Relaxed structures: amorphous SiO2/HfO2 with an oxide layer of 75% Te and 25% Mo

Each slab has the added oxide between SiO2 below and HfO2 above. Learned potentials melted, quenched and relaxed it. DFT then relaxed only its middle, for up to 12 steps.

A slab (Hf24Mo2O114Si24Te6), relaxed in r2SCAN:
170
Lattice="10.5 0 0 0 10.5 0 0 0 30" pbc="T T F"
O 3.78 10.468 5.018
O 1.109 0.936 5.097
O 9.047 0.356 5.307
O 6.567 9.819 5.277
O 8.426 7.992 5.435
Si 2.573 0.771 5.777
Si 8.095 9.594 5.809
Si 10.237 1.318 5.932
O 10.096 2.97 5.942
O 6.473 6.124 5.934
Si 5.128 10.182 5.942
O 3.135 2.263 6.116
O 8.878 5.301 6.181
Si 7.968 6.648 6.291
O 5.051 3.951 6.461
O 5.435 1.147 6.624
O 4.681 8.892 6.827
Si 4.541 2.48 6.912
Si 9.962 4.317 6.904
Si 5.628 5.337 7.084
O 0.673 5.413 7.183
O 2.347 10.496 7.213
O 8.275 9.634 7.422
O 10.433 0.871 7.486
O 2.32 7.533 7.602
O 4.578 6.407 7.692
Si 3.906 7.888 7.841
O 7.896 7.128 7.86
Si 0.96 6.769 8.077
O 10.276 7.886 8.065
Si 1.273 0.52 8.317
O 6.603 4.826 8.283
O 9.624 3.639 8.351
Si 8.754 8.41 8.373
O 4.354 2.448 8.518
O 1.705 1.915 8.989
O 4.078 8.572 9.293
O 0.976 9.964 9.482
O 1.144 6.206 9.605
Si 9.25 3.433 9.902
Si 6.699 5.075 9.889
O 8.581 8.677 9.897
Si 4.581 2.856 10.089
O 8.315 2.117 10.167
O 5.386 4.241 10.4
O 8.208 4.619 10.366
Si 1.573 2.36 10.527
O 6.51 6.557 10.513
O 0.215 3.312 10.668
O 5.622 1.781 10.764
O 3.093 2.962 10.818
Si 3.792 8.524 10.887
Si 1.547 6.802 11.042
Si 1.053 9.858 11.132
Si 7.175 1.53 11.177
O 3.148 7.041 11.193
Si 8.518 9.347 11.347
O 7.352 10.453 11.257
O 0.801 8.166 11.382
O 2.759 9.659 11.389
O 1.287 1.107 11.53
O 5.215 8.562 11.661
O 9.926 10.037 11.705
Si 6.391 7.46 11.854
O 1.202 5.646 12.19
O 7.807 8.163 12.248
O 7.484 2.083 12.696
O 5.946 6.497 13.101
O 3.59 5.235 13.701
O 9.816 2.382 13.918
O 0.795 0.055 14.048
Si 8.335 1.634 13.99
Te 1.151 2.007 14.033
Te 1.761 5.775 13.987
O 8.644 0.034 14.118
Si 4.788 6.297 14.188
O 10.184 7.999 14.267
O 1.163 4.129 14.512
O 3.996 7.593 14.671
Mo 10.033 9.527 14.952
O 7.582 2.101 15.322
O 5.501 5.489 15.441
Te 5.152 3.683 15.938
O 1.466 1.886 15.973
O 5.647 9.269 16.035
Te 3.744 9.129 16.079
O 8.387 9.093 16.212
O 0.572 9.534 16.419
O 9.586 1.069 16.987
Te 8.332 5.592 17.05
O 6.62 3.74 17.102
Hf 7.856 2.061 17.336
O 3.944 3.951 17.273
Mo 7.054 9.087 17.322
O 3.75 0.093 17.427
O 9.253 3.899 17.394
O 9.621 6.907 17.374
O 3.603 7.835 17.42
Te 0.86 0.91 17.538
O 6.678 7.373 17.561
O 6.673 0.454 17.752
O 0.584 2.404 18.974
O 8.169 5.508 18.969
O 8.104 9.096 19.002
Hf 4.599 0.6 19.124
O 3.031 5.616 19.099
O 0.498 8.996 19.144
O 3.204 2.16 19.205
O 5.686 2.379 19.205
Hf 4.34 7.223 19.193
O 5.413 9.09 19.193
O 8.393 2.177 19.34
O 5.554 5.608 19.282
Hf 4.226 3.947 19.409
O 0.234 5.662 19.43
Hf 9.727 7.515 19.384
Hf 9.666 3.875 19.54
O 3.125 0.066 20.461
O 2.931 7.599 20.585
Hf 1.802 2.137 20.686
Hf 6.97 2.381 20.745
Hf 1.792 5.726 20.69
Hf 6.984 5.681 20.722
Hf 6.856 8.983 20.665
Hf 1.639 9.24 20.749
O 8.202 7.376 20.819
O 6.129 0.437 21.025
O 2.915 3.943 20.97
O 8.226 4.051 21.016
O 0.594 0.489 21.234
O 0.442 3.77 21.171
O 5.665 3.945 21.203
O 0.437 7.445 21.217
O 5.658 7.398 21.152
O 1.64 2.173 22.846
O 1.644 5.669 22.845
O 1.642 9.171 22.846
O 6.893 2.174 22.852
O 6.893 5.675 22.853
O 6.896 9.17 22.851
O 4.368 2.176 23.049
O 9.614 2.174 23.04
O 4.366 5.677 23.047
O 9.616 5.677 23.04
O 4.365 9.178 23.048
O 9.617 9.174 23.041
Hf 0.231 0.426 23.328
Hf 5.482 0.426 23.34
Hf 0.23 3.925 23.326
Hf 5.482 3.928 23.337
Hf 0.232 7.425 23.327
Hf 5.48 7.428 23.339
Hf 2.894 2.175 24.433
Hf 8.148 2.173 24.434
Hf 2.894 5.673 24.433
Hf 8.149 5.675 24.434
Hf 2.893 9.174 24.434
Hf 8.15 9.172 24.434
O 1.601 0.425 24.802
O 6.855 0.424 24.809
O 1.601 3.926 24.801
O 6.854 3.928 24.809
O 1.6 7.425 24.802
O 6.854 7.43 24.809
O 4.041 0.426 24.863
O 9.297 0.424 24.856
O 4.042 3.925 24.861
O 9.295 3.925 24.853
O 4.04 7.425 24.862
O 9.297 7.423 24.857

A slab (Hf24Mo2O114Si24Te6), relaxed in r2SCAN:
170
Lattice="10.5 0 0 0 10.5 0 0 0 30" pbc="T T F"
O 0.8 4.905 5.127
O 2.121 7.28 5.111
O 3.674 9.359 5.416
O 4.831 1.484 5.52
O 0.813 2.128 5.472
O 10.127 7.461 5.482
O 3.021 3.514 5.587
Si 0.868 6.426 5.694
O 6.137 9.443 5.751
Si 1.425 3.586 5.875
O 0.05 10.174 5.885
Si 4.831 10.38 5.994
Si 3.241 7.932 6.082
Si 4.372 2.923 6.276
O 5.405 4.219 6.26
O 4.287 6.705 6.267
Si 9.913 8.779 6.435
O 6.742 6.724 6.503
Si 0.687 0.964 6.622
Si 6.857 8.357 6.747
O 8.355 8.876 6.665
Si 5.452 5.758 6.874
O 1.055 6.288 7.313
O 2.126 0.716 7.364
O 1.073 3.748 7.45
O 2.691 8.242 7.6
O 4.603 10.493 7.587
O 10.264 1.556 7.846
O 4.023 2.496 7.819
O 0.096 8.623 7.897
Si 3.498 0.993 8.217
Si 1.317 7.613 8.203
O 6.269 8.581 8.233
O 5.309 5.519 8.48
Si 0.381 2.865 8.605
Te 7.598 0.609 9.037
O 7.155 2.518 9.221
O 9.614 3.504 9.305
O 3.49 0.67 9.786
O 1.428 2.586 9.801
O 1.318 7.534 9.798
Si 6.192 8.527 9.818
Si 4.8 6.097 9.94
O 9.028 0.495 10.086
Si 8.223 3.417 10.103
O 4.792 7.741 10.071
O 8.036 5.007 10.205
O 6.387 10.081 10.252
O 3.357 5.603 10.414
O 7.356 7.54 10.362
O 5.783 5.588 11.116
Si 7.336 6.091 11.135
Si 3.219 0.244 11.34
Si 1.42 8.125 11.313
Si 1.435 2.676 11.436
O 2.566 9.265 11.376
O 8.082 2.739 11.565
O 2.203 1.353 11.945
O 2.15 4.016 11.927
Si 2.746 5.489 11.925
O 0.065 8.794 11.884
O 0.02 2.858 12.14
O 4.563 0.245 12.237
O 1.8 6.787 12.163
O 7.859 6.295 12.629
O 8.015 9.061 12.554
Si 9.149 2.22 12.681
O 9.496 0.65 12.799
Si 9.522 9.552 12.868
O 3.725 5.418 13.236
Te 6.763 7.919 13.399
Si 5.192 0.41 13.744
O 6.309 1.634 13.752
O 8.643 2.793 14.101
O 5.945 9.574 14.247
Te 6.658 3.385 14.444
O 9.871 9.2 14.421
O 4.021 0.794 14.758
O 5.434 6.317 14.992
O 7.738 7.661 14.993
Mo 3.575 5.578 15.108
O 1.413 1.594 15.193
O 4.82 3.456 15.191
O 2.571 6.912 15.165
O 2.523 4.27 15.731
Hf 3.262 2.227 15.822
Te 10.29 1.293 16.058
Mo 9.205 8.517 16.093
O 7.221 3.267 16.278
Te 5.801 7.224 16.688
O 10.073 7.195 16.701
O 10.434 9.995 16.862
O 4.245 6.063 17.121
O 7.15 6.067 17.224
O 7.927 8.934 17.167
O 3.599 1.512 17.583
O 8.285 1.335 17.727
O 0.509 1.86 17.689
Si 7.475 2.745 17.771
O 6.236 2.238 18.725
O 8.285 3.866 18.732
O 2.06 7.045 18.922
O 5.615 7.275 18.919
Hf 0.352 0.293 19.048
O 2.178 9.681 18.996
O 2.388 4.473 19.087
O 5.573 4.706 19.193
Te 0.536 5.869 19.211
Hf 3.9 5.87 19.245
O 9.117 9.608 19.237
Hf 3.693 0.563 19.287
Hf 7.261 5.884 19.262
O 9.18 6.679 19.279
O 5.629 10.114 19.282
Hf 7.52 0.533 19.515
O 1.807 1.481 19.948
O 9.567 1.472 20.092
O 4.109 2.075 20.558
Hf 2.326 3.24 20.644
Hf 5.708 3.262 20.59
Hf 2.162 8.433 20.619
Hf 5.606 8.531 20.612
Hf 8.989 3.213 20.666
O 3.895 7.263 20.737
Hf 9.124 8.277 20.691
O 0.514 7.001 20.829
O 7.282 7.284 20.779
O 0.356 4.219 20.915
O 7.301 1.994 20.958
O 3.937 4.556 21.128
O 7.428 4.598 21.078
O 0.433 9.608 21.059
O 7.422 9.722 21.147
O 3.811 9.762 21.104
O 2.147 3.341 22.753
O 5.644 3.343 22.755
O 9.145 3.337 22.757
O 2.146 8.589 22.769
O 5.644 8.59 22.769
O 9.145 8.586 22.768
O 2.146 0.615 22.956
O 5.649 0.615 22.959
O 9.146 0.61 22.961
O 2.145 5.867 22.954
O 5.651 5.867 22.959
O 9.148 5.865 22.955
Hf 0.396 4.752 23.239
Hf 3.897 4.755 23.239
Hf 7.398 4.753 23.242
Hf 0.398 10.001 23.253
Hf 3.896 10.002 23.253
Hf 7.395 10 23.255
Hf 2.147 2.091 24.338
Hf 5.647 2.091 24.34
Hf 9.147 2.086 24.341
Hf 2.147 7.334 24.348
Hf 9.148 7.333 24.348
Hf 5.649 7.336 24.35
O 0.399 3.381 24.71
O 3.893 3.383 24.71
O 7.393 3.38 24.712
O 0.397 8.628 24.724
O 3.895 8.628 24.724
O 7.392 8.627 24.726
O 0.397 0.943 24.771
O 3.897 0.944 24.769
O 7.397 0.941 24.774
O 0.396 6.187 24.77
O 3.897 6.188 24.768
O 7.402 6.187 24.773

A slab (Hf24Mo2O114Si24Te6), relaxed in r2SCAN:
170
Lattice="10.5 0 0 0 10.5 0 0 0 30" pbc="T T F"
O 8.537 1.519 5.13
O 7.318 6.586 5.232
O 7.627 9.33 5.167
O 8.149 4.062 5.405
O 9.685 7.836 5.363
O 0.241 3.421 5.473
O 1.026 5.926 5.637
Si 9.214 2.897 5.79
O 5.529 4.662 5.777
Si 8.112 7.9 5.797
Si 7.677 0.293 5.861
O 2.837 4.144 6.025
Si 7.079 5.138 5.967
Si 0.442 7.311 6.215
O 6.146 0.677 6.295
Si 1.261 4.443 6.274
O 1.574 8.473 6.481
Si 4.309 4.074 6.703
O 4.557 2.524 7.015
O 8.451 0.153 7.279
O 9.367 2.627 7.387
O 7.882 7.853 7.418
Si 5.653 1.527 7.614
O 7.405 5.312 7.559
O 10.353 6.924 7.666
O 3.285 7.091 7.779
O 0.984 4.418 7.894
Si 2.449 8.462 7.865
Si 8.473 1.536 8.147
O 4.376 4.827 8.138
O 7.002 2.208 8.217
O 3.362 9.729 8.213
Si 7.291 6.694 8.407
O 5.745 7.101 8.555
Si 4.351 6.326 8.713
O 5.259 0.665 8.908
Si 10.484 7.753 9.137
O 1.474 8.351 9.148
Si 0.773 3.989 9.427
O 9.532 9.037 9.489
Si 3.998 10.393 9.51
O 8.995 1.137 9.605
O 0.967 2.426 9.741
O 9.74 4.338 9.827
O 7.9 6.365 9.851
O 3.019 0.973 10.141
O 3.868 6.384 10.241
O 1.895 4.692 10.345
O 10.316 6.754 10.394
Si 9.576 10.365 10.425
Si 9.159 5.636 10.587
O 4.394 9.305 10.613
Si 1.624 1.409 10.793
O 0.582 0.181 10.939
Si 2.867 5.608 11.244
O 8.609 10.265 11.736
O 8.776 5.182 12.085
O 1.905 6.54 12.147
Te 7.138 0.929 12.192
O 3.838 4.784 12.224
Si 4.501 9.253 12.231
O 2.067 1.996 12.255
O 8.233 2.555 12.287
O 6.097 9.341 12.536
O 3.796 0.08 12.856
O 4.687 2.511 12.946
Si 7.99 4.035 12.936
O 6.423 4.409 12.897
O 3.794 8.006 12.902
Si 3.37 1.587 13.176
Si 4.878 4.121 13.26
Mo 2.234 7.327 13.855
O 7.173 0.582 13.994
O 0.99 8.438 14.035
O 6.348 7.351 14.153
O 8.582 3.979 14.441
Mo 6.828 8.95 14.424
O 2.968 1.769 14.733
O 1.919 5.725 14.717
O 4.517 4.535 14.762
O 8.447 8.739 14.836
Te 1.45 2.899 15.344
O 3.277 7.648 15.409
Si 8.702 3.667 16.016
O 5.815 9.368 15.98
Hf 3.57 5.743 16.063
O 1.099 1.431 16.46
O 8.311 2.166 16.529
O 10.292 3.605 16.511
O 5.397 6.493 16.545
O 2.477 3.887 16.637
O 7.98 4.845 16.865
O 9.581 10.226 16.991
Te 2.842 9.941 17.128
Te 5.824 1.387 17.32
O 3.937 0.963 17.52
Te 5.815 7.961 17.556
Hf 9.967 1.627 17.734
O 3.104 5.953 18.124
O 4.067 8.675 18.082
Te 9.084 9.125 18.424
O 5.669 2.829 18.498
O 6.309 0.134 18.636
Hf 1.78 4.438 18.58
O 1.838 10.173 18.614
Hf 8.523 4.961 18.74
O 10.487 5.403 18.675
O 0.114 8.119 18.816
O 0.875 2.64 19.017
O 8.863 2.977 18.97
O 5.494 6.738 19.18
O 9.762 0.1 19.452
O 3.181 3.362 19.839
O 8.412 6.655 19.797
Hf 3.527 6.744 20.136
O 7.064 4.414 20.318
Hf 5.119 3.288 20.406
O 1.877 5.462 20.406
Hf 0.14 6.632 20.486
O 2.005 8.006 20.52
Hf 0.967 9.73 20.531
O 7.223 8.76 20.643
Hf 6.137 10.4 20.74
Hf 6.627 6.89 20.831
Hf 1.542 2.545 20.936
Hf 8.497 2.947 20.923
O 2.127 0.791 21.006
O 7.32 1.414 20.953
O 4.751 1.453 21.177
O 9.746 4.791 21.229
O 4.646 5.196 21.164
O 4.746 8.17 21.182
O 10.097 1.771 21.289
O 10.046 8.428 21.304
O 6.004 3.159 22.844
O 6.002 6.663 22.846
O 6.002 10.17 22.843
O 0.757 3.154 22.865
O 0.755 6.659 22.867
O 0.756 10.161 22.866
O 3.475 3.161 23.048
O 3.473 6.663 23.044
O 3.473 10.162 23.046
O 8.729 10.159 23.05
O 8.729 3.156 23.052
O 8.73 6.66 23.055
Hf 4.592 1.412 23.327
Hf 9.847 1.408 23.347
Hf 4.591 4.912 23.328
Hf 9.844 4.907 23.349
Hf 4.59 8.414 23.325
Hf 9.845 8.41 23.349
Hf 2.011 3.158 24.447
Hf 7.252 3.157 24.433
Hf 2.011 6.66 24.447
Hf 7.252 6.66 24.434
Hf 2.011 10.16 24.448
Hf 7.253 10.161 24.431
O 0.716 1.412 24.824
O 5.96 1.417 24.803
O 0.714 4.909 24.824
O 5.959 4.914 24.801
O 0.716 8.411 24.824
O 5.96 8.419 24.797
O 3.16 1.409 24.864
O 8.402 1.407 24.866
O 3.159 4.912 24.862
O 8.398 4.907 24.865
O 3.16 8.41 24.863
O 8.4 8.411 24.867

A slab (Hf24Mo2O114Si24Te6), relaxed in r2SCAN:
170
Lattice="10.5 0 0 0 10.5 0 0 0 30" pbc="T T F"
O 0.289 7.352 5.133
O 8.168 8.371 5.132
O 7.539 0.433 5.291
O 8.546 5.795 5.341
O 2.95 8.216 5.338
O 5.524 9.154 5.263
O 7.878 3.098 5.667
Si 9.219 7.242 5.666
Si 7.068 9.426 5.733
O 3.415 0.221 5.994
O 10.325 4.081 6.038
Si 4.06 9.236 5.992
O 9.895 1.526 6.06
Si 1.636 7.568 6.059
Si 8.265 1.59 6.168
O 1.94 2.366 6.187
Si 8.732 4.411 6.16
Si 0.412 2.685 6.603
O 2.099 6.208 6.832
Si 2.875 1.327 7.037
O 1.203 8.597 7.249
O 9.375 7.399 7.283
O 7.112 9.356 7.365
O 4.313 8.902 7.544
O 7.849 1.303 7.747
O 4.19 2.051 7.683
O 8.316 4.594 7.703
Si 10.303 8.498 8.047
O 9.588 9.929 7.997
O 1.874 0.763 8.227
O 0.317 2.795 8.232
O 5.764 4.244 8.232
O 3.12 4.274 8.257
Si 2.657 5.803 8.307
Si 8.041 10.284 8.333
Si 4.426 3.384 8.586
O 3.954 6.67 8.763
Si 7.234 4.483 8.885
Si 4.239 8.245 8.996
Si 1.018 1.763 9.243
O 1.398 5.856 9.323
O 7.369 5.916 9.626
O 0.016 8.092 9.585
O 2.995 8.904 9.799
O 5.591 8.403 9.855
O 7.642 10.02 9.869
O 4.57 3.011 10.127
O 7.544 3.39 10.088
O 10.491 0.941 10.197
O 1.852 2.696 10.308
Si 0.581 6.778 10.357
Si 6.817 8.928 10.762
O 9.772 6.037 10.936
Si 8.159 6.219 11.012
O 7.779 7.752 11.313
Si 2.449 8.738 11.319
O 1.696 7.299 11.429
O 4.446 0.806 11.509
Si 4.602 2.403 11.599
Si 0.298 0.529 11.745
Si 7.416 3.523 11.717
O 1.374 9.859 11.697
Si 1.811 3.017 11.908
O 7.617 5.096 12.075
O 6.28 9.638 12.111
O 6.002 2.909 12.252
O 3.743 8.845 12.27
O 3.347 2.977 12.448
O 1.231 4.435 12.42
O 9.439 0.054 12.523
O 0.911 1.815 12.525
O 8.53 2.634 12.546
Si 4.769 10.079 12.545
Te 8.229 1.056 13.625
Te 1.839 5.573 13.946
O 0.458 6.769 13.883
O 4.738 0.092 14.04
O 2.124 10.23 14.476
O 9.349 1.296 15.039
O 3.926 8.225 15.171
O 1.069 4.443 15.285
Te 10.434 8.577 15.518
Mo 3.521 9.894 15.471
Te 1.472 2.378 15.605
O 8.627 8.081 15.743
O 3.022 3.18 16.466
O 3.353 5.878 16.462
O 4.736 0.321 16.582
O 2.238 0.872 16.742
O 8.082 3.269 16.651
O 0.65 7.245 16.65
O 0.273 2.667 16.978
O 5.899 7.888 16.992
O 10.461 9.856 16.987
O 2.721 9.017 17.157
O 7.821 10.407 17.159
Te 9.752 5.816 17.313
Hf 9.117 1.334 17.363
Hf 4.04 7.494 17.379
Hf 7.623 8.513 17.52
O 5.59 2.934 17.586
Hf 3.917 1.749 17.701
Hf 2.566 4.767 17.864
Mo 7.108 3.74 18.06
O 6.571 5.49 18.206
O 9.045 7.24 18.302
O 0.735 5.386 18.465
Hf 1.467 10.027 18.511
O 8.942 4.665 18.758
O 7.924 2.146 18.871
O 10.358 0.833 18.955
O 3.358 6.235 18.951
O 3.381 3.325 19.085
O 2.98 0.766 19.211
O 6.23 0.233 19.448
O 4.277 8.545 19.393
O 6.923 8.031 19.617
O 1.655 8.591 19.814
O 6.456 3.882 20.079
Hf 6.638 5.928 20.306
Te 5.683 9.248 20.423
O 1.01 3.309 20.508
Hf 10.097 4.879 20.519
Hf 6.779 1.969 20.715
Hf 2.858 2.175 20.74
Hf 2.834 7.23 20.657
Hf 10.094 1.761 20.78
O 8.921 3.354 20.959
O 4.815 1.484 21.203
O 1.348 6.024 21.18
O 8.405 5.962 21.187
O 4.875 6.314 21.174
O 8.327 0.801 21.267
O 1.406 0.88 21.272
O 3.119 2.199 22.876
O 6.615 2.196 22.875
O 10.118 2.194 22.874
O 3.111 7.447 22.87
O 6.618 7.445 22.872
O 10.12 7.444 22.872
O 3.116 4.921 23.066
O 6.618 4.919 23.066
O 10.118 4.916 23.061
O 3.118 10.173 23.067
O 6.617 10.169 23.064
O 10.118 10.168 23.063
Hf 1.368 0.789 23.357
Hf 4.868 0.79 23.358
Hf 8.368 0.787 23.357
Hf 1.366 6.038 23.354
Hf 4.867 6.037 23.354
Hf 8.369 6.036 23.355
Hf 3.117 3.453 24.459
Hf 6.617 3.451 24.457
Hf 10.117 3.452 24.456
Hf 3.116 8.701 24.455
Hf 6.617 8.702 24.454
Hf 10.118 8.701 24.455
O 1.368 2.161 24.83
O 4.868 2.162 24.831
O 8.367 2.16 24.826
O 1.367 7.41 24.828
O 4.863 7.412 24.822
O 8.369 7.41 24.824
O 1.365 4.603 24.884
O 4.867 4.603 24.884
O 8.369 4.602 24.884
O 1.366 9.852 24.884
O 4.868 9.852 24.884
O 8.366 9.851 24.883

A slab (Hf24Mo2O114Si24Te6), relaxed in r2SCAN:
170
Lattice="10.5 0 0 0 10.5 0 0 0 30" pbc="T T F"
O 8.62 4.161 5.1
O 5.714 4.137 5.292
O 0.747 5.16 5.258
O 2.702 7.331 5.385
O 5.277 7.773 5.571
O 3.892 2.138 5.72
O 7.341 6.293 5.709
Si 7.195 4.681 5.77
Si 10.064 4.243 5.919
O 3.81 9.864 5.897
O 3.202 4.806 6.008
Si 2.022 5.938 5.974
Si 4.367 3.67 6.142
Si 3.845 8.242 6.139
O 0.061 2.708 6.268
Si 6.628 7.547 6.425
O 7.486 8.92 6.357
O 9.301 0.423 6.538
Si 3.911 0.792 6.678
Si 8.727 9.537 7.189
O 7.202 4.192 7.308
O 9.757 8.275 7.271
Si 9.943 1.676 7.393
O 9.688 4.899 7.371
O 1.394 6.51 7.357
O 2.667 0.768 7.688
O 5.21 1.019 7.673
O 4.679 3.568 7.732
O 3.847 7.892 7.743
O 6.277 7.185 7.992
Si 0.535 7.675 8.078
Si 8.517 4.153 8.228
O 8.979 2.593 8.344
O 1.433 8.998 8.321
O 0.371 0.977 8.524
O 8.257 10.079 8.639
Si 1.675 0.043 8.725
Si 5.148 2.332 8.66
Si 4.896 7.31 8.85
O 6.482 2.852 9.437
O 8.396 5.11 9.476
O 4.169 5.997 9.509
O 0.017 7.103 9.477
O 4.146 1.856 9.847
O 5.299 8.199 10.146
Si 8.381 10.319 10.274
O 1.942 10.394 10.321
O 9.892 10.123 10.781
O 7.909 1.277 10.851
Si 3.458 5.517 10.901
Si 7.008 2.62 10.966
Si 8.293 5.421 11.036
O 1.89 5.938 10.964
Si 0.512 6.788 10.972
O 3.542 3.938 11.127
O 7.489 9.227 11.073
O 7.19 6.583 11.247
Si 6.442 8.037 11.301
Si 4.122 2.453 11.361
Si 0.851 9.83 11.417
O 7.785 3.943 11.564
O 9.747 5.938 11.599
O 0.863 8.206 11.705
O 5.682 2.44 11.884
O 4.263 6.129 12.151
O 3.292 1.603 12.415
O 1.16 0.102 12.785
O 5.751 8.123 12.781
O 1.025 2.8 12.881
Si 1.903 1.491 13.284
Si 4.931 6.866 13.427
Te 9.647 2.932 13.641
O 5.941 5.858 14.201
O 9.864 4.586 14.38
O 3.669 7.247 14.392
Te 2.205 5.966 14.565
O 7.636 2.52 14.733
O 2.274 1.423 14.848
O 10.238 1.679 14.927
Te 6.28 1.294 14.998
O 3.093 4.776 15.635
O 1.261 7.201 15.652
Te 9.751 7.188 15.807
Te 6.87 5.472 15.869
O 5.266 2.478 16.004
O 6.886 0.141 16.373
Mo 1.059 1.944 16.355
O 7.15 7.263 16.355
O 0.808 3.595 16.527
O 9.39 8.839 16.571
O 5.489 5.16 17.028
Hf 3.991 3.6 17.142
O 9.784 6.166 17.309
O 10.464 1.07 17.4
O 2.769 1.89 17.384
O 3.122 6.88 17.607
Hf 7.519 9.106 17.561
O 3.207 4.481 18.739
O 5.875 8.59 18.716
O 5.074 2.974 18.804
O 8.252 7.782 19.045
O 8.417 10.278 18.971
O 8.221 2.467 19.176
O 1.057 5.278 19.209
Mo 2.707 6.405 19.151
O 1.14 7.634 19.155
O 4.558 0.39 19.345
O 1.061 2.474 19.274
O 8.095 5.289 19.256
O 1.176 10.432 19.318
Te 6.341 1.508 19.355
Hf 9.894 6.486 19.444
Hf 2.713 1.254 19.504
Hf 9.908 1.292 19.514
O 4.651 6.087 19.625
Hf 6.54 6.649 19.606
O 3.171 7.991 20.355
Hf 4.539 4.16 20.591
Hf 4.829 9.25 20.585
Hf 1.173 3.878 20.71
Hf 8.177 3.871 20.713
Hf 1.283 9.017 20.686
Hf 8.269 9.148 20.728
O 3.035 2.72 20.849
O 6.292 2.696 20.875
O 9.937 7.972 20.919
O 6.53 0.043 21.028
O 9.89 2.741 21.027
O 6.422 5.199 21.149
O 9.89 5.251 21.122
O 6.499 7.963 21.099
O 9.845 0.029 21.155
O 2.808 5.284 21.165
O 2.919 10.397 21.171
O 1.166 4.109 22.802
O 4.664 4.114 22.799
O 8.172 4.109 22.802
O 1.169 9.358 22.81
O 4.668 9.363 22.807
O 8.177 9.358 22.81
O 1.165 1.386 23.005
O 4.666 1.388 22.999
O 8.169 1.385 23.004
O 1.167 6.637 23.003
O 4.669 6.641 22.995
O 8.169 6.637 22.999
Hf 2.915 0.275 23.292
Hf 6.416 0.275 23.291
Hf 9.918 0.272 23.296
Hf 2.918 5.526 23.283
Hf 6.417 5.527 23.282
Hf 9.918 5.524 23.287
Hf 1.165 2.864 24.39
Hf 4.665 2.864 24.384
Hf 8.167 2.861 24.388
Hf 1.169 8.109 24.394
Hf 4.67 8.111 24.389
Hf 8.171 8.108 24.393
O 2.916 1.718 24.814
O 6.414 1.718 24.812
O 9.915 1.716 24.818
O 2.915 4.159 24.758
O 6.414 4.158 24.754
O 9.916 4.157 24.763
O 2.922 6.964 24.811
O 6.418 6.964 24.81
O 9.917 6.962 24.815
O 2.917 9.407 24.766
O 6.419 9.406 24.763
O 9.921 9.405 24.772
